Relaxed crystal structures

Mg5Al7O16 (P2/m), relaxed in r2SCAN:
{"group": "P2/m", "cell": {"a": 5.748, "b": 5.74, "c": 8.161, "beta": 90.94}, "sites": [["Mg", "1a", 0, 0, 0], ["Mg", "2m", 0.2464, 0, 0.3772], ["Mg", "2n", 0.2482, 0.5, 0.1261], ["Al", "1d", 0.5, 0, 0], ["Al", "1f", 0, 0.5, 0.5], ["Al", "1h", 0.5, 0.5, 0.5], ["Al", "4o", 0.257, 0.2504, 0.7473], ["O", "2m", 0.0419, 0, 0.7507], ["O", "2m", 0.4818, 0, 0.7629], ["O", "2n", 0.0305, 0.5, 0.7357], ["O", "2n", 0.4777, 0.5, 0.7313], ["O", "4o", 0.2504, 0.2789, 0.5126], ["O", "4o", 0.2671, 0.2333, 0.9795]]}

Fe13Zn3 (Pm-3m), relaxed in r2SCAN:
{"group": "Pm-3m", "cell": {"a": 5.767}, "sites": [["Fe", "1a", 0, 0, 0], ["Fe", "1b", 0.5, 0.5, 0.5], ["Fe", "3d", 0.5, 0, 0], ["Fe", "8g", 0.2458, 0.2458, 0.2458], ["Zn", "3c", 0, 0.5, 0.5]]}

Fe5Ni2 (C2/m), relaxed in r2SCAN:
{"group": "C2/m", "cell": {"a": 8.579, "b": 4.023, "c": 4.709, "beta": 96.03}, "sites": [["Fe", "2a", 0, 0, 0], ["Fe", "4i", 0.1416, 0, 0.5721], ["Fe", "4i", 0.2857, 0, 0.143], ["Ni", "4i", 0.4267, 0, 0.7198]]}

Ca2Co3O8 (C2/m), no spin, relaxed in r2SCAN:
{"group": "C2/m", "cell": {"a": 10.896, "b": 5.741, "c": 4.853, "beta": 109.81}, "sites": [["Ca", "4i", 0.2727, 0, 0.828], ["Co", "2a", 0, 0, 0], ["Co", "4h", 0, 0.259, 0.5], ["O", "4i", 0.0952, 0, 0.4028], ["O", "4i", 0.3986, 0, 0.5359], ["O", "8j", 0.097, 0.2212, 0.8905]]}

Mn13Ge2 (P-1), relaxed in r2SCAN:
{"group": "P-1", "cell": {"a": 6.523, "b": 6.766, "c": 7.198, "alpha": 122.34, "beta": 120.09, "gamma": 86.91}, "sites": [["Mn", "1a", 0, 0, 0], ["Mn", "2i", 0.1488, 0.4718, 0.4211], ["Mn", "2i", 0.2573, 0.9372, 0.7879], ["Mn", "2i", 0.3779, 0.4016, 1.1676], ["Mn", "2i", 0.0827, 0.7371, 0.2259], ["Mn", "2i", 0.2207, 0.2148, 0.6159], ["Mn", "2i", 0.3114, 0.6797, 0.9856], ["Ge", "2i", 0.4575, 0.1608, 0.3862]]}

Mn13Ge2 (C2/m), relaxed in r2SCAN:
{"group": "C2/m", "cell": {"a": 18.272, "b": 3.976, "c": 6.146, "beta": 107.02}, "sites": [["Mn", "2a", 0, 0, 0], ["Mn", "4i", 0.0688, 0, 0.6648], ["Ge", "4i", 0.1332, 0, 0.3324], ["Mn", "4i", 0.2029, 0, 0.0079], ["Mn", "4i", 0.2646, 0, 0.6583], ["Mn", "4i", 0.339, 0, 0.3331], ["Mn", "4i", 0.3945, 0, -0.0097], ["Mn", "4i", 0.4693, 0, 0.6735]]}

Mn13Ge2 (P-1), relaxed in PBEsol:
{"group": "P-1", "cell": {"a": 5.5, "b": 5.623, "c": 7.525, "alpha": 121.89, "beta": 121.72, "gamma": 83.97}, "sites": [["Mn", "1a", 0, 0, 0], ["Mn", "2i", 0.1089, 0.4643, 0.3924], ["Mn", "2i", 0.2603, 0.9378, 0.8104], ["Mn", "2i", 0.4025, 0.3973, 0.1826], ["Mn", "2i", 0.0517, 0.7261, 0.1862], ["Mn", "2i", 0.1857, 0.2056, 0.6063], ["Mn", "2i", 0.3336, 0.6549, 0.997], ["Ge", "2i", 0.4696, 0.1457, 0.3957]]}
